Relaxed structures from a DFT study of Ti7Br16 (Pnnm)

They can include metastable forms and reference structures, such as a clean host or a free molecule. Learned potentials proposed many of the starting structures, and made any amorphous part.

A crystal (Ti7Br16), relaxed in rev-vdW-DF2:
{"group": "Pnnm", "cell": {"a": 10.478, "b": 14.971, "c": 7.195}, "sites": [["Br", "4g", 0.2213, 0.2714, 0.5], ["Br", "4g", 0.2255, 0.2484, 0], ["Br", "4g", 0.2404, 0.0001, 0.5], ["Br", "4g", 0.2447, 0.0137, 0], ["Br", "8h", 0.0099, 0.8711, 0.2492], ["Br", "8h", 0.0119, 0.6216, 0.2506], ["Ti", "2a", 0, 0, 0], ["Ti", "4g", 0.0464, 0.7329, 0], ["Ti", "8h", 0.2473, 0.6353, 0.2023]]}

A crystal (Ti7Br16), relaxed in rev-vdW-DF2:
{"group": "Pnnm", "cell": {"a": 10.494, "b": 15.113, "c": 7.18}, "sites": [["Br", "4g", 0.2284, 0.2734, 0.5], ["Br", "4g", 0.2292, 0.2489, 0], ["Br", "4g", 0.242, 0.0015, 0.5], ["Br", "4g", 0.246, 0.0163, 0], ["Br", "8h", 0.0058, 0.8693, 0.2516], ["Br", "8h", 0.0101, 0.6226, 0.2512], ["Ti", "2a", 0, 0, 0], ["Ti", "4g", 0.0388, 0.735, 0], ["Ti", "8h", 0.2449, 0.6363, 0.1994]]}
